Relaxed structures from a DFT study of the reaction Si-CH3 + H2O → Si-OH + CH4 of one molecule with one Si-CH3 bond in hydrogenated amorphous silicon carbide (SiC:H) with 42% H (modelled as Si40C44H60)

They can include metastable forms, forms that only their symmetry keeps from distorting, and reference structures, such as a clean host or a free molecule. Many lattices were held, and may come from another functional. Learned potentials proposed many of the starting structures, and made any amorphous part.

A cell of the film with the gas or its products, at a minimum along the reaction's path (44 C, 62 H, 1 O and 40 Si atoms), relaxed in r2SCAN+rVV10:
147
Lattice="11.3069 0.6532 0.2007 0.643 11.8084 0.0345 0.1989 0.0314 11.1319" pbc="T T T"
Si 8.963 5.224 0.293
C 3.969 2.848 0.368
H 3.052 10.389 0.426
H 11.171 6.124 0.508
C 10.324 12.153 0.486
H 3.559 1.857 0.573
Si 9.089 2.117 0.74
C 7.165 2.242 0.722
H 1.66 6.112 0.661
Si 1.459 8.528 0.832
Si 5.708 5.403 0.9
H 5.424 6.871 0.896
C 10.86 9.256 0.998
Si 6.561 0.545 1.17
C 10.351 6.057 1.233
H 1.56 4.56 1.577
C 7.466 5.089 1.563
H 5.584 10.216 1.564
H 5.214 0.673 1.748
Si 3.98 4.03 1.805
C 8.211 8.205 1.796
Si 10.075 10.912 1.934
H 10.71 5.413 2.042
Si 10.097 7.797 1.983
H 3.018 0.987 2.144
Si 7.503 3.313 2.244
C 2.284 4.584 2.392
C 9.3 2.776 2.473
C 8.236 11.38 2.463
H 10.084 3.528 2.571
Si 7.589 6.605 2.629
C 2.154 8.559 2.552
C 5.648 9.921 2.621
H 2.837 7.723 2.731
H 5.05 9.009 2.681
H 2.715 9.491 2.698
H 2.306 5.572 2.857
Si 7.52 9.687 2.938
C 3.444 1.026 3.151
H 1.943 3.871 3.151
H 0.499 6.22 3.218
H 9.407 2.04 3.271
Si 4.605 2.549 3.421
H 5.338 5.868 3.439
C 6.526 2.453 3.548
H 8.707 6.382 3.597
H 5.46 7.604 3.594
C 6.034 6.685 3.674
C 11.033 7.6 3.72
Si 0.734 8.549 3.741
C 10.907 10.672 3.682
H 2.593 1.205 3.831
Si 4.878 11.225 3.763
H 11.518 11.561 3.927
Si 7.12 0.701 3.988
H 8.048 4.821 4.51
H 3.853 10.48 4.565
C 8.075 9.594 4.838
O 3.115 6.89 4.87
C 6.2 11.845 4.892
H 3.172 7.841 5.039
H 9.315 1.273 5.108
H 1.266 8.755 5.119
C 4.51 3.064 5.199
Si 6.396 3.279 5.219
H 1.414 4.836 5.173
Si 9.664 10.652 5.15
C 8.479 0.587 5.293
H 1.172 3.086 5.28
C 7.458 4.79 5.443
Si 6.637 6.459 5.41
Si 10.436 7.145 5.551
H 3.488 6.459 5.658
C 1.511 3.968 5.84
Si 8.326 7.985 5.778
Si 4.94 1.375 6.009
Si 6.759 10.446 5.964
H 9.489 3.307 6.076
H 5.67 9.447 6.217
H 2.589 0.828 6.257
Si 3.306 3.864 6.32
H 11.526 7.846 6.276
H 5.544 6.587 6.409
C 6.554 2.073 6.603
Si 8.813 4.485 6.702
H 3.708 5.243 6.721
C 3.467 0.623 6.888
H 10.938 9.468 6.948
C 10.227 10.295 6.936
H 0.785 11.691 6.947
Si 7.806 0.803 7.05
C 10.156 5.787 7.019
H 4.211 11.344 6.964
H 11.142 2.496 7.211
Si 0.402 4.172 7.348
H 2.604 7.981 7.427
H 3.372 3.139 7.612
C 7.44 11.11 7.625
C 8.358 8.114 7.652
H 5.508 4.248 7.755
H 3.228 0.978 7.889
Si 6.439 3.119 8.028
Si 11.067 11.622 7.95
C 11.133 3.128 8.103
H 7.379 7.883 8.085
Si 8.755 9.824 8.076
H 11.502 8.414 8.181
C 8.079 3.958 8.337
H 6.553 6.217 8.27
H 3.197 10.586 8.448
Si 9.659 6.987 8.498
C 2.754 7.885 8.515
C 9.026 0.963 8.621
H 0.59 2.048 8.57
H 3.817 7.648 8.677
C 1.439 4.814 8.834
H 2.357 4.213 8.857
H 4.61 2.149 8.975
Si 9.484 2.876 8.994
C 11.213 7.882 9.1
C 5.666 1.944 9.213
Si 2.377 9.622 9.201
Si 6.484 11.889 9.159
Si 7.314 5.429 9.264
Si 1.609 6.614 9.31
H 5.142 11.258 9.259
C 11.883 10.763 9.368
H 0.854 4.448 9.699
H 5.029 4.879 9.836
C 9.14 9.746 9.917
C 8.64 6.498 10.079
H 0.877 0.76 10.218
Si 10.868 9.35 10.179
C 5.988 4.704 10.348
Si 9.192 11.613 10.25
H 3.604 3.286 10.646
H 6.731 8.505 10.648
Si 0.922 11.246 10.599
C 7.376 11.541 10.733
Si 5.92 2.853 10.788
C 9.824 3.53 10.754
H 10.92 3.619 10.846
Si 8.185 8.293 10.912
H 7.198 10.485 10.933
C 2.139 6.936 11.101
H 3.245 6.938 11.093
C 2.345 10.058 11.061

A cell of the film with the gas or its products, at a minimum along the reaction's path (44 C, 62 H, 1 O and 40 Si atoms), relaxed in r2SCAN+rVV10:
147
Lattice="11.3069 0.6532 0.2007 0.643 11.8084 0.0345 0.1989 0.0314 11.1319" pbc="T T T"
C 2.004 6.95 0.053
Si 9.036 5.335 0.389
C 4.012 3.047 0.455
H 3.124 10.454 0.519
H 3.604 2.051 0.636
H 11.248 6.244 0.588
C 10.392 12.264 0.596
Si 9.145 2.235 0.849
C 7.212 2.359 0.811
H 1.76 6.148 0.755
Si 1.533 8.58 0.922
Si 5.812 5.535 0.982
H 5.515 7.001 0.983
C 10.932 9.35 1.096
Si 6.622 0.658 1.269
H 0.383 3.046 1.291
C 10.432 6.164 1.316
H 2.008 2.458 1.585
C 7.548 5.205 1.66
H 5.621 10.338 1.704
H 5.27 0.78 1.829
H 0.62 1.373 1.865
C 0.984 2.402 1.923
Si 4.08 4.203 1.899
C 8.277 8.318 1.899
Si 10.143 11.016 2.043
H 10.819 5.528 2.119
Si 10.166 7.894 2.073
H 3.191 1.015 2.195
Si 7.53 3.422 2.337
O 2.674 4.994 2.339
C 9.295 2.887 2.594
C 2.228 8.587 2.649
C 8.289 11.499 2.576
H 10.037 3.666 2.735
Si 7.652 6.721 2.728
H 2.859 7.707 2.832
H 5.114 9.119 2.819
H 2.842 9.482 2.806
C 5.706 10.033 2.758
H 0.925 2.749 2.956
Si 7.579 9.804 3.05
C 3.531 1.11 3.226
H 2.711 5.313 3.257
H 0.568 6.298 3.292
H 9.415 2.137 3.376
Si 4.644 2.656 3.5
H 5.429 5.933 3.522
C 6.553 2.564 3.637
H 8.759 6.506 3.709
H 5.479 7.682 3.66
H 2.626 1.303 3.825
C 6.082 6.783 3.762
C 11.106 7.679 3.81
Si 0.809 8.628 3.841
C 10.978 10.761 3.799
Si 4.927 11.33 3.905
H 11.591 11.65 4.042
Si 7.149 0.82 4.105
H 8.103 4.953 4.591
H 3.878 10.606 4.69
H 3.315 5.642 4.817
H 0.979 4.257 4.975
C 8.119 9.722 4.952
C 6.217 11.988 5.046
H 9.348 1.402 5.213
H 1.381 8.773 5.21
C 4.54 3.248 5.267
Si 6.44 3.418 5.298
Si 9.716 10.769 5.258
C 8.521 0.706 5.397
C 7.517 4.914 5.525
Si 6.672 6.575 5.509
Si 10.483 7.244 5.636
H 1.531 2.787 5.742
Si 3.29 4.49 5.79
C 1.517 3.879 5.857
Si 8.369 8.102 5.876
Si 4.937 1.577 6.121
Si 6.794 10.576 6.093
H 9.536 3.411 6.154
H 2.665 0.781 6.335
H 5.714 9.569 6.343
H 11.56 7.959 6.369
H 5.548 6.664 6.478
C 6.583 2.213 6.694
Si 8.868 4.591 6.782
H 10.997 9.585 7.049
C 10.285 10.413 7.038
C 3.44 1.023 7.075
H 3.653 5.144 7.068
C 10.23 5.882 7.098
H 0.843 11.806 7.055
Si 7.838 0.928 7.15
H 11.15 2.585 7.322
Si 0.473 4.236 7.402
H 2.716 8.061 7.516
H 3.034 1.803 7.728
C 8.432 8.223 7.748
C 7.494 11.226 7.741
H 4.234 11.93 7.701
H 5.502 4.356 7.872
Si 6.463 3.252 8.125
Si 11.123 11.736 8.055
C 11.154 3.227 8.206
H 7.457 7.988 8.188
Si 8.819 9.937 8.178
H 11.585 8.498 8.273
C 8.119 4.076 8.416
H 6.623 6.344 8.352
H 3.263 10.663 8.532
Si 9.736 7.088 8.587
C 2.827 7.97 8.609
C 9.072 1.075 8.724
H 0.602 2.134 8.674
H 2.544 4.359 8.749
C 1.579 4.878 8.842
H 3.888 7.743 8.798
H 4.642 2.24 9.091
Si 9.508 2.985 9.093
C 11.293 7.966 9.192
C 5.704 2.06 9.32
Si 7.385 5.555 9.344
Si 2.439 9.703 9.291
Si 6.548 12.002 9.277
Si 1.691 6.681 9.386
H 5.212 11.362 9.399
C 11.946 10.863 9.465
H 1.099 4.425 9.73
H 5.105 5.03 9.935
C 9.214 9.85 10.016
C 8.713 6.609 10.171
H 0.96 0.839 10.311
Si 10.942 9.441 10.273
C 6.069 4.838 10.431
Si 9.263 11.718 10.356
H 3.68 3.492 10.716
H 6.803 8.616 10.742
Si 0.994 11.333 10.704
C 9.863 3.639 10.843
C 7.451 11.648 10.839
Si 5.982 2.994 10.881
H 10.959 3.732 10.878
Si 8.256 8.404 11.008
H 7.264 10.593 11.038
H 3.309 7.007 11.173
C 2.412 10.127 11.159

A cell of the film after the reaction, with the volatile product taken out (43 C, 58 H, 1 O and 40 Si atoms), relaxed in r2SCAN+rVV10:
142
Lattice="11.3069 0.6532 0.2007 0.643 11.8084 0.0345 0.1989 0.0314 11.1319" pbc="T T T"
C 2.005 6.946 0.059
Si 9.044 5.334 0.396
C 3.976 3.063 0.463
H 11.222 6.287 0.539
H 3.123 10.447 0.525
H 3.51 2.094 0.65
C 10.388 12.254 0.597
Si 9.152 2.223 0.843
C 7.218 2.363 0.825
H 1.762 6.14 0.757
Si 1.531 8.575 0.928
Si 5.81 5.54 0.995
H 5.535 7.01 0.988
C 10.93 9.348 1.101
Si 6.621 0.663 1.278
C 10.446 6.17 1.304
C 7.554 5.207 1.668
H 5.613 10.329 1.697
H 5.265 0.792 1.835
Si 4.061 4.214 1.903
C 8.275 8.321 1.905
Si 10.139 11.013 2.048
H 10.887 5.521 2.07
Si 10.166 7.891 2.08
H 3.104 1.122 2.212
Si 7.573 3.43 2.345
O 2.625 4.943 2.356
C 9.363 2.881 2.576
C 8.286 11.502 2.583
H 10.149 3.632 2.67
Si 7.654 6.724 2.735
C 2.224 8.581 2.655
H 2.85 7.699 2.841
H 5.097 9.14 2.842
H 2.841 9.473 2.814
C 5.694 10.05 2.758
Si 7.569 9.811 3.056
C 3.504 1.17 3.228
H 2.662 5.289 3.264
H 0.563 6.293 3.302
H 9.468 2.144 3.373
Si 4.664 2.686 3.5
H 5.43 5.936 3.529
C 6.582 2.582 3.645
H 8.761 6.51 3.715
H 5.482 7.685 3.661
C 6.084 6.785 3.768
C 11.103 7.677 3.818
Si 0.804 8.626 3.848
C 10.972 10.758 3.805
H 2.637 1.373 3.882
Si 4.907 11.369 3.883
H 11.585 11.648 4.046
Si 7.15 0.827 4.109
H 8.115 4.966 4.61
H 3.854 10.648 4.666
H 3.311 5.653 4.811
H 0.986 4.229 4.973
C 8.108 9.73 4.959
C 6.203 12.006 5.036
H 9.343 1.405 5.219
H 1.377 8.773 5.216
C 4.556 3.268 5.268
Si 6.453 3.428 5.31
Si 9.71 10.771 5.264
C 8.518 0.708 5.404
C 7.524 4.925 5.541
Si 6.671 6.581 5.517
Si 10.478 7.247 5.642
H 1.556 2.785 5.77
Si 3.297 4.504 5.79
C 1.528 3.879 5.864
Si 8.363 8.109 5.882
Si 4.937 1.594 6.122
Si 6.779 10.589 6.089
H 9.532 3.412 6.17
H 2.666 0.79 6.344
H 5.694 9.587 6.337
H 11.553 7.965 6.375
H 5.546 6.67 6.485
C 6.585 2.22 6.704
Si 8.871 4.595 6.799
C 10.279 10.414 7.044
C 3.442 1.04 7.08
H 3.659 5.162 7.066
C 10.233 5.885 7.106
H 10.988 9.584 7.055
H 0.839 11.804 7.056
Si 7.837 0.931 7.158
H 11.156 2.587 7.324
Si 0.479 4.239 7.405
H 2.714 8.061 7.52
H 3.034 1.822 7.731
C 7.485 11.231 7.743
H 4.242 11.95 7.71
C 8.428 8.222 7.755
H 5.507 4.36 7.887
Si 6.466 3.253 8.141
Si 11.12 11.736 8.059
C 11.161 3.228 8.209
H 7.454 7.985 8.195
Si 8.811 9.938 8.181
H 11.585 8.498 8.278
C 8.124 4.076 8.434
H 6.62 6.34 8.368
H 3.265 10.666 8.54
Si 9.735 7.089 8.594
C 2.827 7.971 8.613
C 9.073 1.076 8.731
H 0.612 2.136 8.675
H 2.554 4.368 8.746
C 1.585 4.88 8.844
H 3.888 7.744 8.8
H 4.64 2.245 9.101
Si 9.52 2.987 9.102
C 11.293 7.968 9.198
C 5.7 2.063 9.334
Si 2.44 9.704 9.296
Si 6.544 12.005 9.286
Si 7.384 5.553 9.361
Si 1.692 6.681 9.391
H 5.208 11.363 9.409
C 11.947 10.865 9.469
H 1.111 4.422 9.732
H 5.104 5.034 9.95
C 9.211 9.85 10.02
C 8.714 6.609 10.18
H 0.962 0.84 10.347
Si 10.94 9.443 10.277
C 6.065 4.835 10.447
Si 9.26 11.716 10.36
H 3.677 3.53 10.716
H 6.802 8.617 10.746
Si 0.994 11.327 10.714
C 7.45 11.65 10.847
Si 5.965 2.992 10.902
C 9.882 3.637 10.856
H 10.979 3.725 10.931
Si 8.255 8.404 11.015
H 7.262 10.596 11.048
H 3.311 7.008 11.178
C 2.411 10.12 11.165

A cell of the film after the gas was taken out (44 C, 60 H and 40 Si atoms), relaxed in r2SCAN+rVV10:
144
Lattice="11.3069 0.6532 0.2007 0.643 11.8084 0.0345 0.1989 0.0314 11.1319" pbc="T T T"
Si 8.956 5.212 0.318
C 4.011 2.799 0.372
H 11.147 6.127 0.511
H 3.07 10.335 0.454
C 10.343 12.131 0.524
H 3.614 1.804 0.583
C 7.191 2.225 0.745
H 1.644 6.052 0.659
Si 9.113 2.1 0.771
Si 5.702 5.392 0.911
H 5.418 6.859 0.906
Si 1.474 8.468 0.856
C 10.872 9.226 1.029
Si 6.58 0.534 1.207
C 10.343 6.047 1.252
H 1.561 4.306 1.378
C 7.458 5.081 1.587
H 5.561 10.218 1.621
H 5.234 0.668 1.785
Si 3.975 3.999 1.789
C 8.202 8.202 1.823
H 10.723 5.398 2.048
Si 10.088 7.779 2.01
Si 10.089 10.892 1.976
H 3.021 1.003 2.172
Si 7.522 3.305 2.262
C 2.205 4.433 2.252
C 9.32 2.773 2.5
C 8.243 11.372 2.508
H 10.107 3.523 2.591
C 2.168 8.461 2.583
H 2.086 5.437 2.658
Si 7.573 6.603 2.65
H 2.776 9.359 2.748
C 5.64 9.932 2.681
H 2.809 7.59 2.777
H 5.044 9.02 2.755
H 1.867 3.719 3.011
Si 7.513 9.688 2.979
C 3.453 1.045 3.176
H 0.467 6.174 3.244
H 9.419 2.047 3.309
Si 4.633 2.555 3.424
H 5.346 5.825 3.455
C 6.547 2.449 3.564
H 8.689 6.387 3.62
H 5.417 7.572 3.606
C 6.013 6.666 3.693
C 11.02 7.571 3.748
C 10.926 10.64 3.729
Si 0.747 8.504 3.775
Si 4.858 11.242 3.815
H 2.608 1.246 3.858
Si 7.108 0.699 4.034
H 11.537 11.53 3.973
H 8.077 4.852 4.528
H 3.812 10.517 4.603
H 3.297 5.541 4.741
H 0.942 4.191 4.934
C 8.059 9.603 4.88
C 6.161 11.881 4.96
H 9.304 1.274 5.138
H 1.323 8.644 5.142
C 4.518 3.148 5.186
Si 6.416 3.306 5.221
Si 9.664 10.643 5.188
C 8.477 0.579 5.326
Si 6.613 6.452 5.438
C 7.483 4.804 5.457
Si 10.414 7.131 5.576
H 1.489 2.698 5.661
Si 3.266 4.401 5.71
C 1.487 3.788 5.8
Si 8.3 7.983 5.809
Si 4.898 1.477 6.04
Si 6.733 10.464 6.011
H 9.491 3.293 6.095
H 2.621 0.696 6.265
H 11.491 7.852 6.3
H 5.649 9.463 6.263
H 5.495 6.53 6.413
C 6.553 2.096 6.608
Si 8.826 4.476 6.72
C 3.404 0.925 7.001
H 3.631 5.011 7.012
C 10.185 5.765 7.036
H 10.948 9.463 6.98
C 10.233 10.287 6.968
H 0.791 11.682 6.984
Si 7.794 0.806 7.077
H 11.116 2.47 7.254
Si 0.435 4.123 7.34
H 2.67 7.947 7.443
H 4.196 11.824 7.615
H 3.007 1.701 7.666
C 8.369 8.098 7.682
C 7.445 11.104 7.66
H 5.468 4.229 7.798
Si 6.433 3.126 8.042
Si 11.07 11.614 7.985
C 11.118 3.11 8.139
H 7.396 7.87 8.128
Si 8.765 9.812 8.103
H 11.519 8.378 8.205
H 6.547 6.215 8.295
C 8.078 3.959 8.353
Si 9.675 6.964 8.522
C 2.777 7.856 8.536
H 3.21 10.555 8.469
H 0.567 2.018 8.607
C 9.025 0.955 8.656
H 2.496 4.245 8.698
H 3.836 7.623 8.729
C 1.531 4.765 8.787
H 4.63 2.112 9.018
Si 9.472 2.869 9.027
C 11.234 7.846 9.127
C 5.694 1.927 9.226
Si 2.388 9.587 9.222
Si 6.507 11.874 9.197
Si 7.316 5.426 9.282
Si 1.637 6.57 9.31
H 5.165 11.246 9.318
C 11.895 10.742 9.396
H 1.043 4.318 9.673
H 5.04 4.847 9.853
C 9.155 9.728 9.943
C 8.643 6.487 10.102
Si 10.883 9.321 10.205
H 0.908 0.722 10.268
Si 9.208 11.595 10.286
C 6 4.686 10.367
H 3.638 3.225 10.649
Si 0.942 11.209 10.638
H 6.737 8.497 10.662
Si 5.957 2.831 10.802
C 9.824 3.522 10.783
C 7.395 11.525 10.773
H 10.92 3.631 10.854
Si 8.189 8.285 10.934
H 7.208 10.47 10.976
C 2.144 6.877 11.111
H 3.25 6.869 11.122
C 2.359 10.007 11.092

A cell of the film with the gas or its products, at a minimum along the reaction's path (44 C, 62 H, 1 O and 40 Si atoms), relaxed in r2SCAN+rVV10:
147
Lattice="10.943 0.0954 0.0464 0.0958 11.2304 -0.11 0.0471 -0.1086 11.5707" pbc="T T T"
H 4.641 2.2 0.009
Si 9.504 3.186 0.028
H 0.651 7.451 -0.031
H 2.98 1.17 0.142
C 7.781 4.042 0.064
Si 8.3 5.834 0.081
H 7.082 7.985 0.107
H 7.819 10.962 0.056
C 6.794 6.93 0.212
H 5.526 11.106 0.202
Si 3.916 4.453 0.343
H 9.992 9.801 0.432
C 10.787 10.548 0.54
Si 1.511 9.629 0.669
Si 2.989 6.994 0.791
C 1.298 7.785 0.785
H 2.658 3.957 0.982
H 10.488 5.938 1.138
C 4.406 8.18 1.114
H 10.569 11.146 1.435
C 6.872 1.862 1.469
H 5.927 1.308 1.559
C 5.22 4.916 1.641
C 9.477 5.939 1.563
Si 6.778 3.779 1.659
Si 5.721 6.842 1.706
H 0.79 7.506 1.709
H 0.186 2.883 1.836
C 10.031 2.983 1.814
H 2.959 6.051 1.93
H 2.694 0.054 2.08
H 9.361 6.893 2.088
C 2.428 10.265 2.166
H 7.47 1.493 2.318
H 9.68 2.059 2.29
H 4.736 4.63 2.584
Si 3.826 9.109 2.604
H 0.867 5.711 2.692
Si 9.372 4.484 2.76
H 7.564 7.697 3.009
H 1.76 10.341 3.033
C 7.592 4.273 3.297
C 6.598 7.285 3.349
H 4.591 1.202 3.363
H 3.196 7.971 3.355
H 10.667 8.215 3.441
H 1.779 6.938 3.611
C 1.171 6.039 3.682
O 9.751 8.303 3.732
H 9.326 0.207 3.751
H 7.59 3.377 3.943
C 4.938 9.796 3.885
H 10.196 4.589 3.984
H 4.476 5.666 3.99
H 0.126 10.869 3.977
H 2.093 1.544 4.112
H 1.775 5.254 4.135
H 5.185 2.837 4.33
Si 6.881 5.727 4.335
H 0.294 6.215 4.295
H 7.473 0.548 4.395
C 10.059 11.051 4.445
Si 5.039 0.333 4.478
Si 6.125 8.604 4.653
C 5.056 5.462 4.901
Si 9.458 9.38 4.956
H 2.541 3.781 5.119
C 6.723 0.734 5.173
H 9.113 5.916 5.161
H 2.406 9.139 5.232
H 6.794 1.791 5.44
Si 3.812 9.61 5.422
H 9.75 2.338 5.535
Si 4.859 3.719 5.468
H 2.793 6.793 5.476
C 7.676 9.232 5.493
Si 2.424 1.492 5.569
C 8.174 6.041 5.72
C 3.769 0.239 5.883
Si 10.079 0.974 6.032
C 3.028 3.271 5.979
H 0.185 4.433 6.093
Si 4.122 6.582 6.093
H 1.257 10.908 6.079
H 0.835 6.059 6.231
C 4.924 8.256 6.203
C 0.969 0.73 6.481
Si 7.33 10.844 6.492
Si 8.322 7.8 6.596
C 10.028 8.735 6.636
H 10.971 8.183 6.688
C 6.17 3.765 6.809
C 0.695 5.124 6.774
Si 7.851 4.653 7.03
H 6.405 2.759 7.167
H 9.891 3.15 7.33
C 8.873 0.369 7.414
Si 2.33 4.416 7.364
H 5.234 1.721 7.497
Si 4.448 0.495 7.574
H 10.976 5.415 7.67
C 3.737 5.654 7.681
C 5.905 10.491 7.792
Si 5.668 8.59 7.923
C 9.021 3.376 7.954
H 1.313 7.219 7.969
H 2.738 9.531 8.018
Si 9.855 10.066 8.041
Si 5.054 4.402 8.187
C 7.398 7.849 8.236
Si 1.291 0.741 8.313
Si 8.597 1.714 8.825
H 0.451 1.864 8.77
H 9.454 3.984 8.757
Si 7.67 6.054 8.81
C 3.142 0.961 8.905
C 1.616 7.423 8.999
C 0.436 10.516 8.977
C 2.089 3.772 9.12
Si 3.339 6.68 9.209
Si 1.809 9.266 9.184
Si 3.671 2.794 9.339
H 1.163 3.24 9.312
Si 8.131 9.245 9.38
C 6.209 5.029 9.489
C 4.784 7.879 9.466
Si 6.48 11.003 9.478
H 2.052 4.672 9.741
H 0.881 6.945 9.65
C 6.951 1.585 9.756
H 9.929 5.422 9.773
C 9.127 6.126 10.003
H 9.559 7.13 9.975
Si 6.459 3.374 10.394
Si 5.509 6.414 10.486
Si 3.385 0.147 10.605
C 9.442 1.509 10.588
Si 10.848 0.323 10.746
H 8.582 8.749 10.703
C 2.655 9.721 10.75
C 5.207 10.668 10.794
H 1.121 1.062 10.942
C 4.692 2.972 10.932
C 3.713 5.907 10.921
H 10.554 4.006 11.018
Si 4.401 8.983 10.966
Si 7.779 1.075 11.421

A cell of the film after the reaction, with the volatile product taken out (43 C, 58 H, 1 O and 40 Si atoms), relaxed in r2SCAN+rVV10:
142
Lattice="10.943 0.0954 0.0464 0.0958 11.2304 -0.11 0.0471 -0.1086 11.5707" pbc="T T T"
Si 9.518 3.225 0.014
Si 8.286 5.871 0.037
C 7.789 4.069 0.052
H 0.602 7.436 0.083
H 7.035 8.001 0.093
H 7.813 10.974 0.072
H 2.964 1.165 0.15
C 6.767 6.94 0.203
H 5.499 11.101 0.222
Si 3.922 4.437 0.367
H 9.972 9.798 0.438
C 10.765 10.545 0.554
Si 1.487 9.623 0.702
Si 2.951 6.967 0.847
C 1.277 7.784 0.869
H 2.686 3.922 1.031
H 10.5 6.035 1.049
C 4.375 8.154 1.148
C 6.912 1.89 1.495
C 9.489 6.054 1.473
H 10.539 11.136 1.451
H 5.961 1.349 1.596
Si 6.83 3.807 1.669
C 5.244 4.91 1.658
Si 5.715 6.842 1.716
H 0.26 3.001 1.772
C 10.104 3.108 1.801
H 0.803 7.556 1.83
H 9.379 7.038 1.941
H 2.894 6.022 1.999
H 2.719 0.059 2.062
C 2.421 10.289 2.171
H 7.517 1.514 2.336
H 9.766 2.208 2.33
H 4.762 4.613 2.598
Si 3.771 9.088 2.63
Si 9.46 4.644 2.702
H 7.56 7.738 3.006
H 1.756 10.393 3.037
C 7.698 4.335 3.288
H 4.575 1.188 3.377
C 6.608 7.297 3.354
H 3.072 7.97 3.364
H 9.293 0.172 3.766
H 10.388 4.957 3.836
O 9.973 8.309 3.778
H 7.749 3.434 3.927
C 4.903 9.771 3.901
H 4.522 5.674 3.985
H 10.092 7.376 3.998
H 11.045 10.933 4.012
H 2.071 1.511 4.108
H 5.233 2.845 4.303
Si 6.918 5.743 4.338
H 7.451 0.515 4.4
C 10.041 11.016 4.448
Si 5.017 0.309 4.488
Si 6.111 8.601 4.669
C 5.095 5.461 4.897
Si 9.482 9.34 4.979
H 2.555 3.783 5.065
C 6.704 0.71 5.178
H 9.149 5.875 5.235
H 2.375 9.136 5.268
H 6.778 1.77 5.431
Si 4.876 3.713 5.444
H 2.81 6.731 5.369
Si 3.783 9.598 5.441
H 9.724 2.307 5.518
C 7.672 9.218 5.505
Si 2.414 1.486 5.561
C 8.187 6.044 5.743
H 0.9 5.859 5.841
C 3.752 0.23 5.896
C 3.037 3.271 5.928
Si 10.063 0.948 6.031
H 0.192 4.265 6.074
Si 4.117 6.568 6.071
H 1.252 10.91 6.079
C 4.901 8.247 6.215
C 0.955 0.729 6.485
Si 7.317 10.831 6.504
C 0.715 5.08 6.589
Si 8.303 7.801 6.626
H 10.95 8.162 6.738
C 10.011 8.718 6.676
C 6.157 3.753 6.812
Si 7.829 4.644 7.041
H 6.389 2.747 7.172
H 9.86 3.125 7.302
Si 2.321 4.413 7.305
C 8.86 0.362 7.427
H 10.983 5.573 7.4
H 5.215 1.716 7.513
Si 4.429 0.489 7.587
C 3.71 5.656 7.666
C 5.885 10.484 7.81
Si 5.633 8.584 7.939
C 9.014 3.374 7.95
H 1.241 7.174 8.02
H 2.711 9.504 8.036
Si 9.834 10.06 8.065
Si 5.027 4.398 8.18
Si 1.272 0.728 8.32
C 7.362 7.849 8.251
H 9.481 3.987 8.73
Si 8.59 1.715 8.838
H 0.427 1.845 8.784
Si 7.626 6.052 8.803
C 3.12 0.953 8.916
C 1.577 7.4 9.036
C 0.418 10.507 8.993
C 2.052 3.774 9.065
Si 3.304 6.662 9.223
Si 1.783 9.247 9.206
Si 3.64 2.797 9.331
H 1.128 3.239 9.253
Si 8.104 9.24 9.399
C 6.173 5.027 9.492
C 4.744 7.867 9.481
Si 6.46 10.997 9.499
H 2.003 4.675 9.685
H 9.898 5.425 9.732
H 0.863 6.942 9.725
C 6.946 1.58 9.775
H 9.54 7.138 9.909
C 9.103 6.138 9.954
Si 6.446 3.374 10.397
Si 5.471 6.407 10.498
Si 3.36 0.134 10.619
C 9.444 1.523 10.609
H 8.564 8.741 10.718
Si 10.84 0.321 10.762
C 2.627 9.707 10.771
C 5.184 10.653 10.815
C 4.675 2.967 10.927
H 1.117 1.053 10.954
H 10.552 4.031 10.955
C 3.679 5.893 10.952
Si 4.368 8.967 10.993
Si 7.786 1.088 11.438
H 4.672 2.077 11.562
